Relaxed crystal structures

Ba9Cu2Zn4O14 (C2/m), relaxed in HSE06:
{"group": "C2/m", "cell": {"a": 22.996, "b": 3.783, "c": 12.044, "beta": 99.43}, "sites": [["Ba", "2a", 0, 0, 0], ["Ba", "4i", 0.0081, 0, 0.3155], ["Ba", "4i", 0.1854, 0, 0.3961], ["Ba", "4i", 0.1838, 0, 0.7224], ["Ba", "4i", 0.1918, 0, 0.0697], ["Cu", "4i", 0.3932, 0, 0.1258], ["Zn", "4i", 0.3886, 0, 0.7906], ["Zn", "4i", 0.3956, 0, 0.4724], ["O", "4i", 0.0816, 0, 0.5699], ["O", "4i", 0.0947, 0, 0.1557], ["O", "4i", 0.2992, 0, 0.7695], ["O", "4i", 0.3062, 0, 0.4306], ["O", "4i", 0.3124, 0, 0.1011], ["O", "4i", 0.4092, 0, 0.638], ["O", "4i", 0.4717, 0, 0.1516]]}

Ca9Cu2Zn4O14 (C2/m), relaxed in HSE06:
{"group": "C2/m", "cell": {"a": 21.567, "b": 3.428, "c": 10.681, "beta": 97.76}, "sites": [["Ca", "2a", 0, 0, 0], ["Ca", "4i", 0.0059, 0, 0.2955], ["Ca", "4i", 0.193, 0, 0.4004], ["Ca", "4i", 0.1889, 0, 0.7273], ["Ca", "4i", 0.1959, 0, 0.0727], ["Cu", "4i", 0.3927, 0, 0.12], ["Zn", "4i", 0.3918, 0, 0.7987], ["Zn", "4i", 0.3995, 0, 0.4557], ["O", "4i", 0.0849, 0, 0.6208], ["O", "4i", 0.0959, 0, 0.1216], ["O", "4i", 0.2959, 0, 0.7611], ["O", "4i", 0.3017, 0, 0.4333], ["O", "4i", 0.3061, 0, 0.096], ["O", "4i", 0.4218, 0, 0.6354], ["O", "4i", 0.4774, 0, 0.1446]]}

Sr9Ag2Zn4O14 (C2/m), relaxed in HSE06:
{"group": "C2/m", "cell": {"a": 22.822, "b": 3.588, "c": 11.225, "beta": 98.57}, "sites": [["Sr", "2a", 0, 0, 0], ["Sr", "4i", 0.0126, 0, 0.3125], ["Sr", "4i", 0.1868, 0, 0.3974], ["Sr", "4i", 0.1905, 0, 0.725], ["Sr", "4i", 0.1943, 0, 0.0704], ["Ag", "4i", 0.3959, 0, 0.1295], ["Zn", "4i", 0.3903, 0, 0.7991], ["Zn", "4i", 0.3957, 0, 0.4576], ["O", "4i", 0.082, 0, 0.5987], ["O", "4i", 0.096, 0, 0.1341], ["O", "4i", 0.2986, 0, 0.7668], ["O", "4i", 0.3034, 0, 0.4296], ["O", "4i", 0.3047, 0, 0.0997], ["O", "4i", 0.4095, 0, 0.6337], ["O", "4i", 0.485, 0, 0.156]]}

Sr9Cu2Cd4O14 (C2/m), relaxed in HSE06:
{"group": "C2/m", "cell": {"a": 22.97, "b": 3.75, "c": 11.552, "beta": 97.49}, "sites": [["Sr", "2a", 0, 0, 0], ["Sr", "4i", -0.002, 0, 0.2878], ["Sr", "4i", 0.1964, 0, 0.4017], ["Sr", "4i", 0.1875, 0, 0.7315], ["Sr", "4i", 0.1945, 0, 0.0718], ["Cu", "4i", 0.3901, 0, 0.1141], ["Cd", "4i", 0.3941, 0, 0.7941], ["Cd", "4i", 0.402, 0, 0.4606], ["O", "4i", 0.0893, 0, 0.6259], ["O", "4i", 0.0953, 0, 0.1205], ["O", "4i", 0.2948, 0, 0.7584], ["O", "4i", 0.3008, 0, 0.4384], ["O", "4i", 0.3083, 0, 0.0942], ["O", "4i", 0.4362, 0, 0.6393], ["O", "4i", 0.4696, 0, 0.1362]]}

Li2Sr9Zn4O14 (C2/m), relaxed in HSE06:
{"group": "C2/m", "cell": {"a": 22.562, "b": 3.56, "c": 11.169, "beta": 98.36}, "sites": [["Sr", "2a", 0, 0, 0], ["Sr", "4i", 0.0086, 0, 0.3033], ["Sr", "4i", 0.188, 0, 0.3975], ["Sr", "4i", 0.1872, 0, 0.7269], ["Sr", "4i", 0.1975, 0, 0.0701], ["Li", "4i", 0.3968, 0, 0.1146], ["Zn", "4i", 0.3891, 0, 0.8016], ["Zn", "4i", 0.3966, 0, 0.4618], ["O", "4i", 0.0829, 0, 0.6008], ["O", "4i", 0.0978, 0, 0.1245], ["O", "4i", 0.2968, 0, 0.7679], ["O", "4i", 0.3037, 0, 0.4306], ["O", "4i", 0.3143, 0, 0.0997], ["O", "4i", 0.4106, 0, 0.6382], ["O", "4i", 0.4753, 0, 0.1509]]}

Sr9Ag2Cd4O14 (C2/m), relaxed in HSE06:
{"group": "C2/m", "cell": {"a": 23.603, "b": 3.709, "c": 11.456, "beta": 97.71}, "sites": [["Sr", "2a", 0, 0, 0], ["Sr", "4i", 0.0021, 0, 0.2968], ["Sr", "4i", 0.1962, 0, 0.3996], ["Sr", "4i", 0.1908, 0, 0.7319], ["Sr", "4i", 0.1957, 0, 0.0705], ["Ag", "4i", 0.394, 0, 0.1196], ["Cd", "4i", 0.3953, 0, 0.8006], ["Cd", "4i", 0.3983, 0, 0.4541], ["O", "4i", 0.0898, 0, 0.6354], ["O", "4i", 0.0977, 0, 0.1072], ["O", "4i", 0.2963, 0, 0.7584], ["O", "4i", 0.2997, 0, 0.4347], ["O", "4i", 0.3038, 0, 0.0968], ["O", "4i", 0.4299, 0, 0.6357], ["O", "4i", 0.4818, 0, 0.1455]]}
